Relaxed surfaces of HfRh2Pt6 (P-31m)

Miller indices refer to the conventional cell with roughly a = 4.8 Å, c = 6.9 Å. A slab's termination, or an adsorbate's site, needn't be the most stable one. Unless it was free, the lattice is the bulk crystal's, which may come from another functional.

A (0001) slab (2 Hf, 12 Pt and 4 Rh atoms), relaxed in r2SCAN:
18
Lattice="4.8377 0 0 -2.4188 4.1895 0 0 0 26.3014" pbc="T T F"
Pt 1.626 0 7.504
Pt -0.813 1.408 7.504
Pt 1.606 2.782 7.504
Hf 0 0 9.707
Rh 2.419 1.397 9.761
Rh 0 2.793 9.761
Pt 3.235 0 11.969
Pt 0.801 1.388 11.969
Pt -1.618 2.802 11.969
Pt 1.603 0 14.332
Pt -0.801 1.388 14.332
Pt 1.618 2.802 14.332
Rh 2.419 1.397 16.541
Rh 0 2.793 16.541
Hf 0 0 16.594
Pt 3.212 0 18.797
Pt 0.813 1.408 18.797
Pt -1.606 2.782 18.797

A (0001) slab with H added as an adsorbate (1 H, 6 Hf, 36 Pt and 12 Rh atoms, net moment 0.9 μB), relaxed in r2SCAN with the first 27 atoms held:
55
Lattice="0 8.3791 0 -7.2565 4.1895 0 0 0 26.3014" pbc="T T F"
Pt -0.813 1.408 6.254
Pt -3.232 2.782 6.254
Pt -5.631 4.19 6.254
Pt -0.793 4.19 6.254
Pt -3.232 5.597 6.254
Pt -5.651 6.971 6.254
Pt -0.813 6.971 6.254
Pt -3.212 8.379 6.254
Pt -5.651 9.787 6.254
Hf 0 0 8.457
Rh -2.419 1.397 8.511
Rh -4.838 2.793 8.511
Rh 0 2.793 8.511
Hf -2.419 4.19 8.457
Rh -4.838 5.586 8.511
Rh 0 5.586 8.511
Rh -2.419 6.983 8.511
Hf -4.838 8.379 8.457
Pt -1.618 2.802 10.719
Pt -4.021 4.19 10.719
Pt -6.455 5.577 10.719
Pt -1.618 5.577 10.719
Pt -4.036 6.991 10.719
Pt -6.44 8.379 10.719
Pt -1.603 8.379 10.719
Pt -4.036 9.767 10.719
Pt -6.455 11.181 10.719
Pt -0.799 1.384 13.086
Pt -3.218 2.805 13.076
Pt -5.658 4.19 13.086
Pt -0.82 4.19 13.076
Pt -3.218 5.574 13.076
Pt -5.639 6.992 13.077
Pt -0.799 6.995 13.086
Pt -3.236 8.379 13.077
Pt -5.639 9.766 13.077
Hf -2.419 4.19 15.344
Rh -4.841 5.592 15.281
Rh -7.249 6.983 15.281
Rh -2.422 6.989 15.281
Hf -4.838 8.379 15.342
Rh -7.249 9.776 15.281
Rh -2.422 9.769 15.281
Rh -4.841 11.166 15.281
Hf 0 0 15.368
Pt -1.614 2.796 17.556
Pt -4.028 4.19 17.556
Pt -6.436 5.61 17.603
Pt -1.614 5.583 17.556
Pt -4.025 6.972 17.551
Pt -6.463 8.379 17.551
Pt -1.64 8.379 17.603
Pt -4.025 9.787 17.551
Pt -6.436 11.148 17.603
H 0 0 18.519

A (0001) slab with H added as an adsorbate (1 H, 6 Hf, 36 Pt and 12 Rh atoms, net moment 0.7 μB), relaxed in r2SCAN with the first 27 atoms held:
55
Lattice="0 8.3791 0 -7.2565 4.1895 0 0 0 26.3014" pbc="T T F"
Pt -0.813 1.408 6.254
Pt -3.232 2.782 6.254
Pt -5.631 4.19 6.254
Pt -0.793 4.19 6.254
Pt -3.232 5.597 6.254
Pt -5.651 6.971 6.254
Pt -0.813 6.971 6.254
Pt -3.212 8.379 6.254
Pt -5.651 9.787 6.254
Hf 0 0 8.457
Rh -2.419 1.397 8.511
Rh -4.838 2.793 8.511
Rh 0 2.793 8.511
Hf -2.419 4.19 8.457
Rh -4.838 5.586 8.511
Rh 0 5.586 8.511
Rh -2.419 6.983 8.511
Hf -4.838 8.379 8.457
Pt -1.618 2.802 10.719
Pt -4.021 4.19 10.719
Pt -6.455 5.577 10.719
Pt -1.618 5.577 10.719
Pt -4.036 6.991 10.719
Pt -6.44 8.379 10.719
Pt -1.603 8.379 10.719
Pt -4.036 9.767 10.719
Pt -6.455 11.181 10.719
Pt -0.803 1.391 13.084
Pt -3.221 2.808 13.084
Pt -5.654 4.195 13.082
Pt -0.821 4.193 13.084
Pt -3.224 5.584 13.091
Pt -5.637 6.997 13.078
Pt -0.806 6.994 13.082
Pt -3.241 8.381 13.078
Pt -5.64 9.77 13.079
Rh -2.392 1.415 15.289
Rh -4.833 2.794 15.284
Rh -0.029 2.779 15.289
Rh -4.856 5.595 15.298
Rh -0.003 5.582 15.284
Rh -2.418 7.002 15.298
Hf -4.843 8.388 15.348
Hf -7.255 12.566 15.347
Hf -2.427 4.203 15.357
Pt -1.609 2.787 17.626
Pt -4.053 4.199 17.564
Pt -6.444 5.597 17.559
Pt -1.61 5.61 17.564
Pt -4.029 6.979 17.563
Pt -6.456 8.384 17.558
Pt -1.625 8.38 17.559
Pt -4.032 9.783 17.558
Pt -6.446 11.164 17.559
H -1.917 3.32 19.077

A (0001) slab with OH added as an adsorbate (1 H, 6 Hf, 1 O, 36 Pt and 12 Rh atoms, net moment 0.5 μB), relaxed in r2SCAN with the first 27 atoms held:
56
Lattice="0 8.3791 0 -7.2565 4.1895 0 0 0 26.3014" pbc="T T F"
Pt -0.813 1.408 6.254
Pt -3.232 2.782 6.254
Pt -5.631 4.19 6.254
Pt -0.793 4.19 6.254
Pt -3.232 5.597 6.254
Pt -5.651 6.971 6.254
Pt -0.813 6.971 6.254
Pt -3.212 8.379 6.254
Pt -5.651 9.787 6.254
Hf 0 0 8.457
Rh -2.419 1.397 8.511
Rh -4.838 2.793 8.511
Rh 0 2.793 8.511
Hf -2.419 4.19 8.457
Rh -4.838 5.586 8.511
Rh 0 5.586 8.511
Rh -2.419 6.983 8.511
Hf -4.838 8.379 8.457
Pt -1.618 2.802 10.719
Pt -4.021 4.19 10.719
Pt -6.455 5.577 10.719
Pt -1.618 5.577 10.719
Pt -4.036 6.991 10.719
Pt -6.44 8.379 10.719
Pt -1.603 8.379 10.719
Pt -4.036 9.767 10.719
Pt -6.455 11.181 10.719
Pt -0.81 1.389 13.088
Pt -3.229 2.786 13.101
Pt -5.648 4.182 13.088
Pt -0.824 4.184 13.073
Pt -3.221 5.568 13.073
Pt -5.641 6.987 13.077
Pt -0.799 6.994 13.071
Pt -3.234 8.379 13.087
Pt -5.639 9.768 13.087
Rh -0.009 2.801 15.28
Hf -2.428 4.174 15.338
Rh -4.826 5.582 15.28
Rh -0.006 5.585 15.267
Rh -2.416 6.977 15.267
Hf -4.844 8.368 15.346
Hf 0 8.378 15.335
Rh -2.42 9.722 15.355
Rh -4.884 11.144 15.356
Pt -1.634 5.548 17.509
Pt -6.41 5.654 17.524
Pt -1.607 2.785 17.562
Pt -4.041 4.19 17.562
Pt -4.017 6.978 17.554
Pt -6.461 8.389 17.554
Pt -1.597 8.393 17.588
Pt -4.027 9.782 17.568
Pt -6.446 11.193 17.589
O -0.478 7.551 19.303
H -0.058 8.283 19.774

A (0001) slab with OH added as an adsorbate (1 H, 6 Hf, 1 O, 36 Pt and 12 Rh atoms, net moment 0.4 μB), relaxed in r2SCAN with the first 27 atoms held:
56
Lattice="0 8.3791 0 -7.2565 4.1895 0 0 0 26.3014" pbc="T T F"
Pt -0.813 1.408 6.254
Pt -3.232 2.782 6.254
Pt -5.631 4.19 6.254
Pt -0.793 4.19 6.254
Pt -3.232 5.597 6.254
Pt -5.651 6.971 6.254
Pt -0.813 6.971 6.254
Pt -3.212 8.379 6.254
Pt -5.651 9.787 6.254
Hf 0 0 8.457
Rh -2.419 1.397 8.511
Rh -4.838 2.793 8.511
Rh 0 2.793 8.511
Hf -2.419 4.19 8.457
Rh -4.838 5.586 8.511
Rh 0 5.586 8.511
Rh -2.419 6.983 8.511
Hf -4.838 8.379 8.457
Pt -1.618 2.802 10.719
Pt -4.021 4.19 10.719
Pt -6.455 5.577 10.719
Pt -1.618 5.577 10.719
Pt -4.036 6.991 10.719
Pt -6.44 8.379 10.719
Pt -1.603 8.379 10.719
Pt -4.036 9.767 10.719
Pt -6.455 11.181 10.719
Pt -0.808 1.399 13.089
Pt -3.224 2.81 13.081
Pt -5.657 4.196 13.08
Pt -0.822 4.196 13.082
Pt -3.228 5.589 13.087
Pt -5.646 6.995 13.086
Pt -0.806 6.996 13.079
Pt -3.237 8.387 13.084
Pt -5.641 9.768 13.075
Rh -2.404 1.425 15.311
Rh -0.037 2.792 15.317
Rh -4.85 5.588 15.294
Rh 0 5.583 15.277
Rh -2.417 6.994 15.29
Hf -4.843 8.386 15.345
Hf 0 8.377 15.341
Rh -4.837 11.168 15.277
Hf -2.421 4.192 15.35
Pt -4.053 4.191 17.548
Pt -1.603 5.607 17.547
Pt -1.588 2.755 17.59
Pt -6.426 5.58 17.554
Pt -4.022 6.965 17.561
Pt -6.445 8.378 17.553
Pt -1.621 8.354 17.553
Pt -4.034 9.768 17.55
Pt -6.441 11.155 17.554
O -1.768 2.902 19.58
H -2.077 3.784 19.821
